Relaxed structures: P4/mmm NbRu(101) on P-4m2 AlInP2(100) [zincblende (110)]

8 cells of NbRu(101) on 5 of AlInP2(100), with [21-2] along [02-1]; the film is strained by +4.0% and −1.4% in the plane and −1.6% along its normal. The learned potential PET-MAD placed the film on the substrate, for up to three pairs of terminations. DFT then relaxed up to 6 Å on each side of the interface, with the rest of the substrate held and the rest of the film rigid, and the same atoms of each slab alone.

The interface (25 Al, 25 In, 48 Nb, 50 P and 48 Ru atoms), relaxed in r2SCAN+rVV10:
196
Lattice="-7.9992 5.688 0 -3.9996 -11.3759 0 0 0 44.8" pbc="T T F"
P -6.004 -7.439 6.736
P -10.004 -1.751 6.736
P -6.004 -1.75 6.736
P -2.005 -1.751 6.736
P -6.004 3.937 6.736
In -8.005 -6.11 7.319
In -4.005 -6.11 7.319
In -8.005 -0.422 7.319
In -4.005 -0.422 7.319
In -8.005 5.266 7.319
Al -5.999 -8.556 8.825
Al -9.998 -2.868 8.825
Al -5.999 -2.868 8.825
Al -1.999 -2.868 8.825
Al -5.999 2.82 8.825
P -4 -9.848 8.874
P -8 -4.16 8.874
P -4 -4.16 8.874
P -8 1.528 8.874
P -4 1.528 8.874
P -5.998 -7.271 10.867
In -7.997 -5.705 10.915
In -3.997 -5.706 10.915
P -9.998 -1.583 10.867
P -5.998 -1.583 10.867
P -1.998 -1.583 10.867
In -7.997 -0.017 10.915
In -3.997 -0.018 10.915
P -5.998 4.105 10.867
In -7.997 5.67 10.915
P -4 -9.826 12.883
Al -5.999 -8.532 12.883
P -7.999 -4.138 12.883
P -4 -4.138 12.883
Al -9.999 -2.844 12.883
Al -5.999 -2.844 12.883
Al -2 -2.844 12.883
P -7.999 1.55 12.883
P -4 1.55 12.883
Al -5.999 2.844 12.883
P -5.999 -7.238 14.882
In -7.999 -5.688 14.882
In -4 -5.688 14.882
P -9.999 -1.55 14.882
P -5.999 -1.55 14.882
P -2 -1.55 14.882
In -7.999 0 14.882
In -4 0 14.882
In 0 0 14.882
P -5.999 4.138 14.882
P -4 -9.826 16.882
Al -5.999 -8.532 16.882
P -7.999 -4.138 16.882
P -4 -4.138 16.882
Al -9.999 -2.844 16.882
Al -5.999 -2.844 16.882
Al -2 -2.844 16.882
P -7.999 1.55 16.882
P -4 1.55 16.882
Al -5.999 2.844 16.882
P -5.999 -7.238 18.882
In -7.999 -5.688 18.882
In -4 -5.688 18.882
P -9.999 -1.55 18.882
P -5.999 -1.55 18.882
P -2 -1.55 18.882
In -7.999 0 18.882
In -4 0 18.882
In 0 0 18.882
P -5.999 4.138 18.882
P -4.002 -9.732 20.788
Al -6.043 -8.555 20.835
Al -5.905 -2.909 20.839
Al -6.038 2.82 20.848
P -7.971 -4.109 20.868
Al -2.065 -2.876 20.86
Al -9.973 -2.824 20.86
P -8.038 1.561 20.881
P -4.036 1.507 20.964
P -3.981 -4.279 21.09
In -7.931 -5.785 22.729
P -6.087 4.311 22.691
In -4.063 -11.153 22.818
P -5.911 -7.261 22.774
P -9.994 -1.572 22.847
P -6.052 -1.555 22.772
P -1.908 -1.514 22.799
In -8.027 -0.016 22.844
In -3.996 -0.066 23.016
In -3.95 -5.649 23.54
Al -6.323 -2.823 24.728
Al -6.624 3.682 24.849
Al -6.249 -8.184 24.876
Al -1.31 -2.508 24.882
P -4.038 -9.618 24.975
Al -10 -2.487 24.995
P -7.625 1.297 25.045
P -7.431 -4.986 25.09
P -3.968 -2.956 25.188
P -3.775 1.242 25.241
Nb -3.465 -5.027 26.539
Nb -8.981 -6.295 26.769
Ru -6.008 -5.803 26.809
Nb -7.15 -0.583 26.822
Nb -1.62 0.758 26.753
Nb -5.875 2.06 26.773
Nb -4.366 -7.829 26.909
Ru -10.623 -4.256 26.932
Nb -8.043 -3.402 26.911
Ru -8.078 4.378 26.866
Ru -9.015 1.504 27.004
Ru -7.384 -8.49 27.084
Ru -5.408 -2.619 27.094
Nb -2.703 -2.049 27.115
Ru -9.773 -1.375 27.166
Ru -4.199 0.102 27.291
Ru -5.672 3.67 28.921
Ru -5.169 -9.175 28.973
Ru -4.111 -6.351 29.005
Nb -5.659 -4.234 28.999
Ru -6.676 0.791 28.987
Nb -8.204 2.898 29.045
Nb -6.768 -7.054 29.086
Nb -11.217 -5.539 29.065
Ru -8.468 -4.928 29.09
Ru -3.043 -3.549 29.149
Ru -7.458 -2.057 29.215
Ru -1.962 -0.624 29.221
Nb -10.324 -2.815 29.339
Nb -9.329 -0.047 29.284
Nb -4.779 -1.285 29.356
Nb -3.861 1.556 29.425
Ru -6.181 -5.668 31.248
Ru -7.702 4.299 31.229
Nb -5.064 -10.523 31.331
Nb -4.159 -7.79 31.336
Nb -8.842 -6.684 31.302
Nb -7.675 -3.601 31.338
Ru -5.127 -2.86 31.342
Ru -8.67 1.446 31.276
Nb -3.415 -5.14 31.393
Nb -2.276 -2.23 31.382
Nb -6.689 -0.483 31.401
Nb -5.843 2.147 31.366
Ru -6.879 -8.55 31.488
Ru -10.271 -4.378 31.508
Ru -9.298 -1.515 31.543
Ru -3.773 -0.059 31.551
Ru -4.407 -9.353 33.611
Nb -6.156 -7.219 33.612
Ru -3.407 -6.509 33.611
Nb -10.656 -5.797 33.612
Ru -7.907 -5.087 33.611
Nb -5.156 -4.375 33.612
Ru -2.408 -3.665 33.611
Nb -9.656 -2.953 33.612
Ru -6.907 -2.243 33.611
Nb -4.156 -1.531 33.612
Ru -1.408 -0.821 33.611
Nb -8.656 -0.11 33.612
Ru -5.907 0.601 33.611
Nb -3.156 1.313 33.612
Nb -7.656 2.735 33.612
Ru -4.907 3.445 33.611
Nb -3.761 -7.994 35.845
Nb -8.261 -6.572 35.845
Nb -2.761 -5.15 35.845
Nb -7.261 -3.728 35.845
Nb -1.761 -2.306 35.845
Nb -6.261 -0.884 35.845
Nb -0.761 0.538 35.845
Nb -5.261 1.96 35.845
Ru -6.478 -8.702 35.912
Ru -5.478 -5.858 35.912
Ru -9.978 -4.436 35.912
Ru -4.478 -3.014 35.912
Ru -8.978 -1.592 35.912
Ru -3.478 -0.17 35.912
Ru -7.978 1.252 35.912
Ru -6.978 4.096 35.912
Ru -4.231 -9.423 37.873
Ru -8.731 -8.001 37.873
Ru -3.231 -6.579 37.873
Ru -7.731 -5.157 37.873
Ru -2.231 -3.735 37.873
Ru -6.731 -2.313 37.873
Ru -1.231 -0.891 37.873
Ru -5.731 0.531 37.873
Nb -6.004 -7.29 38.093
Nb -10.504 -5.868 38.093
Nb -5.004 -4.446 38.093
Nb -9.504 -3.024 38.093
Nb -4.005 -1.602 38.093
Nb -8.504 -0.18 38.093
Nb -3.005 1.242 38.093
Nb -7.504 2.664 38.093

The strained slab of P4/mmm NbRu(101) alone (48 Nb and 48 Ru atoms), relaxed in r2SCAN+rVV10:
96
Lattice="-7.9992 5.688 0 -3.9996 -11.3759 0 0 0 25.6" pbc="T T F"
Nb -4.475 -7.677 7.229
Nb -8.974 -6.255 7.229
Nb -3.474 -4.832 7.229
Nb -7.974 -3.411 7.229
Nb -2.474 -1.989 7.228
Nb -6.974 -0.566 7.229
Nb -1.475 0.855 7.229
Nb -5.976 2.277 7.229
Ru -7.258 -8.377 7.444
Ru -6.263 -5.532 7.445
Ru -10.759 -4.111 7.444
Ru -5.258 -2.689 7.445
Ru -9.761 -1.267 7.444
Ru -4.265 0.157 7.444
Ru -8.759 1.576 7.444
Ru -7.763 4.422 7.444
Ru -5.059 -9.107 9.341
Ru -4.061 -6.263 9.34
Ru -8.56 -4.84 9.341
Ru -3.059 -3.419 9.341
Ru -7.56 -1.997 9.34
Ru -2.062 -0.574 9.339
Ru -6.561 0.847 9.341
Ru -5.561 3.692 9.339
Nb -6.706 -6.938 9.529
Nb -11.206 -5.516 9.529
Nb -5.705 -4.095 9.529
Nb -10.205 -2.672 9.528
Nb -4.706 -1.25 9.529
Nb -9.206 0.172 9.529
Nb -3.706 1.594 9.528
Nb -8.206 3.016 9.529
Nb -4.045 -7.974 11.625
Nb -8.545 -6.552 11.625
Nb -3.046 -5.129 11.625
Nb -7.546 -3.708 11.624
Nb -2.046 -2.285 11.625
Nb -6.546 -0.863 11.625
Nb -1.046 0.558 11.625
Nb -5.545 1.98 11.625
Ru -6.711 -8.638 11.825
Ru -5.711 -5.794 11.825
Ru -10.212 -4.371 11.825
Ru -4.712 -2.949 11.825
Ru -9.211 -1.528 11.825
Ru -3.712 -0.105 11.825
Ru -8.212 1.317 11.825
Ru -7.211 4.16 11.825
Ru -4.489 -9.384 13.925
Nb -6.238 -7.251 13.926
Ru -3.489 -6.54 13.925
Nb -10.737 -5.829 13.926
Ru -7.988 -5.118 13.925
Nb -5.238 -4.407 13.926
Ru -2.489 -3.696 13.925
Nb -9.737 -2.985 13.926
Ru -6.988 -2.274 13.925
Nb -4.238 -1.563 13.926
Ru -1.489 -0.852 13.925
Nb -8.737 -0.141 13.926
Ru -5.988 0.57 13.925
Nb -3.238 1.281 13.926
Nb -7.737 2.703 13.926
Ru -4.989 3.414 13.925
Ru -6.56 -8.733 16.225
Nb -3.843 -8.026 16.158
Nb -8.342 -6.604 16.158
Ru -5.56 -5.89 16.225
Nb -2.843 -5.182 16.158
Ru -10.059 -4.468 16.225
Nb -7.342 -3.76 16.158
Ru -4.56 -3.045 16.225
Nb -1.843 -2.338 16.158
Ru -9.059 -1.624 16.225
Nb -6.342 -0.916 16.158
Ru -3.56 -0.202 16.225
Nb -0.843 0.506 16.158
Ru -8.059 1.22 16.225
Nb -5.343 1.928 16.158
Ru -7.059 4.064 16.225
Ru -4.312 -9.454 18.187
Ru -3.313 -6.61 18.187
Ru -7.812 -5.188 18.187
Ru -2.313 -3.766 18.187
Ru -6.812 -2.344 18.187
Ru -1.313 -0.922 18.187
Ru -5.812 0.5 18.187
Ru -4.812 3.344 18.187
Nb -6.086 -7.322 18.406
Nb -10.585 -5.9 18.406
Nb -5.086 -4.478 18.406
Nb -9.585 -3.056 18.406
Nb -4.086 -1.634 18.406
Nb -8.585 -0.212 18.406
Nb -3.086 1.21 18.406
Nb -7.586 2.632 18.406

The interface (25 Al, 25 In, 48 Nb, 50 P and 48 Ru atoms), relaxed in r2SCAN+rVV10:
196
Lattice="-7.9992 5.688 0 -3.9996 -11.3759 0 0 0 44.8" pbc="T T F"
P -4.002 -9.929 6.615
P -8.002 -4.241 6.615
P -4.002 -4.241 6.615
P -8.002 1.447 6.615
P -4.002 1.447 6.615
Al -6.002 -8.902 7.29
Al -10.001 -3.214 7.29
Al -6.002 -3.214 7.29
Al -2.002 -3.214 7.29
Al -6.002 2.474 7.29
In -3.998 -11.355 8.74
In -7.998 -5.667 8.74
In -3.998 -5.667 8.74
In -7.998 0.021 8.74
In -3.998 0.021 8.74
P -5.999 -7.213 8.908
P -9.999 -1.525 8.908
P -5.999 -1.525 8.908
P -2 -1.525 8.908
P -5.999 4.163 8.908
P -3.999 -9.85 10.827
P -7.998 -4.162 10.827
P -3.999 -4.162 10.827
P -7.998 1.526 10.827
P -3.999 1.526 10.827
Al -5.998 -8.547 10.885
Al -9.998 -2.859 10.885
Al -5.998 -2.859 10.885
Al -1.998 -2.859 10.885
Al -5.998 2.829 10.885
P -5.999 -7.238 12.856
In -7.999 -5.688 12.856
In -4 -5.688 12.856
P -9.999 -1.55 12.856
P -5.999 -1.55 12.856
P -2 -1.55 12.856
In -7.999 0 12.856
In -4 0 12.856
In 0 0 12.856
P -5.999 4.138 12.856
P -4 -9.826 14.856
Al -5.999 -8.532 14.856
P -7.999 -4.138 14.856
P -4 -4.138 14.856
Al -9.999 -2.844 14.856
Al -5.999 -2.844 14.856
Al -2 -2.844 14.856
P -7.999 1.55 14.856
P -4 1.55 14.856
Al -5.999 2.844 14.856
P -5.999 -7.238 16.856
In -7.999 -5.688 16.856
In -4 -5.688 16.856
P -9.999 -1.55 16.856
P -5.999 -1.55 16.856
P -2 -1.55 16.856
In -7.999 0 16.856
In -4 0 16.856
In 0 0 16.856
P -5.999 4.138 16.856
P -4 -9.826 18.856
Al -5.999 -8.532 18.856
P -7.999 -4.138 18.856
P -4 -4.138 18.856
Al -9.999 -2.844 18.856
Al -5.999 -2.844 18.856
Al -2 -2.844 18.856
P -7.999 1.55 18.856
P -4 1.55 18.856
Al -5.999 2.844 18.856
In -8.016 -5.712 20.82
In -4.028 -5.748 20.805
P -5.967 -1.504 20.813
In -8.009 -0.071 20.77
In -7.988 5.651 20.816
P -6.028 -7.275 20.902
P -10.022 -1.593 20.935
P -2.008 -1.569 20.931
In -3.98 0.048 20.887
P -6.001 4.106 20.896
P -7.983 -4.065 22.726
P -4.074 -4.08 22.699
P -7.914 1.476 22.736
P -3.995 -9.887 22.816
Al -6.022 -2.744 22.818
Al -5.99 -8.618 22.902
Al -1.947 -3.018 22.889
P -4.062 1.586 22.912
Al -10.016 -2.887 23.009
Al -6.029 2.95 23.014
In -0.62 -0.207 24.583
In -7.471 -5.589 24.656
In -4.486 -5.272 24.822
In -3.836 -0.055 24.825
In -8.2 0.21 24.881
P -10.039 -6.987 25.042
P -6.053 -1.736 25.058
P -5.672 -7.989 25.198
P -1.822 -3.213 25.299
P -9.996 -2.094 25.309
Nb -7.621 -2.809 26.817
Nb -3.968 -7.133 26.867
Nb -2.095 -1.321 26.884
Nb -5.597 2.725 26.93
Nb -5.057 -9.736 27.038
Ru -6.154 -4.884 27.037
Ru -4.604 -2.138 27.044
Nb -6.371 -0.032 27.045
Ru -7.517 5.057 27.036
Ru -7.061 -7.703 27.087
Nb -8.792 -5.782 27.079
Nb -3.042 -4.352 27.111
Ru -8.197 2.007 27.064
Ru -10.205 -3.529 27.231
Ru -9.269 -0.767 27.218
Ru -3.759 0.774 27.32
Nb -6.199 -6.41 29.126
Nb -5.327 -3.567 29.124
Ru -8.058 -4.286 29.212
Ru -2.516 -2.813 29.19
Ru -7.075 -1.461 29.185
Ru -1.525 0.014 29.231
Nb -7.799 3.564 29.169
Ru -4.435 -8.574 29.263
Ru -9.047 -7.149 29.265
Ru -3.489 -5.728 29.267
Nb -10.817 -5.014 29.322
Nb -4.287 -0.725 29.298
Nb -8.744 0.72 29.308
Ru -6.037 1.412 29.277
Nb -3.251 2.19 29.314
Nb -9.75 -2.162 29.371
Ru -5.781 -4.966 31.296
Ru -4.812 -2.142 31.342
Ru -6.763 -7.776 31.364
Ru -10.29 -3.564 31.428
Ru -9.278 -0.682 31.422
Ru -3.786 0.729 31.386
Ru -8.29 2.175 31.363
Ru -7.289 4.958 31.374
Nb -8.53 -5.697 31.54
Nb -3.098 -4.244 31.543
Nb -2.079 -1.436 31.531
Nb -5.077 -9.965 31.569
Nb -4.086 -7.093 31.561
Nb -7.532 -2.875 31.563
Nb -6.567 -0.027 31.568
Nb -5.584 2.83 31.566
Ru -5.125 -8.302 33.684
Ru -9.625 -6.88 33.684
Nb -6.876 -6.169 33.684
Ru -4.125 -5.458 33.684
Nb -11.376 -4.747 33.684
Ru -8.625 -4.036 33.684
Nb -5.876 -3.325 33.684
Ru -3.126 -2.614 33.684
Nb -10.376 -1.903 33.684
Ru -7.625 -1.192 33.684
Nb -4.876 -0.481 33.684
Ru -2.126 0.23 33.684
Nb -9.376 0.941 33.684
Ru -6.625 1.652 33.684
Nb -3.876 2.363 33.684
Nb -8.376 3.785 33.684
Nb -5.771 -9.66 35.917
Nb -4.771 -6.816 35.917
Nb -9.271 -5.394 35.917
Nb -3.771 -3.972 35.917
Nb -8.271 -2.55 35.917
Nb -2.772 -1.128 35.917
Nb -7.271 0.294 35.917
Nb -6.271 3.138 35.917
Ru -7.554 -7.53 35.984
Ru -6.554 -4.686 35.984
Ru -11.054 -3.264 35.984
Ru -5.554 -1.842 35.984
Ru -10.054 -0.42 35.984
Ru -4.554 1.002 35.984
Ru -9.054 2.424 35.984
Ru -8.054 5.268 35.984
Ru -5.301 -8.232 37.946
Ru -9.801 -6.81 37.946
Ru -4.301 -5.388 37.946
Ru -8.801 -3.966 37.946
Ru -3.302 -2.544 37.946
Ru -7.801 -1.122 37.946
Ru -2.302 0.3 37.946
Ru -6.801 1.722 37.946
Nb -7.028 -6.098 38.165
Nb -11.527 -4.676 38.165
Nb -6.028 -3.254 38.165
Nb -10.528 -1.832 38.165
Nb -5.028 -0.41 38.165
Nb -9.528 1.012 38.165
Nb -4.028 2.434 38.165
Nb -8.528 3.856 38.165
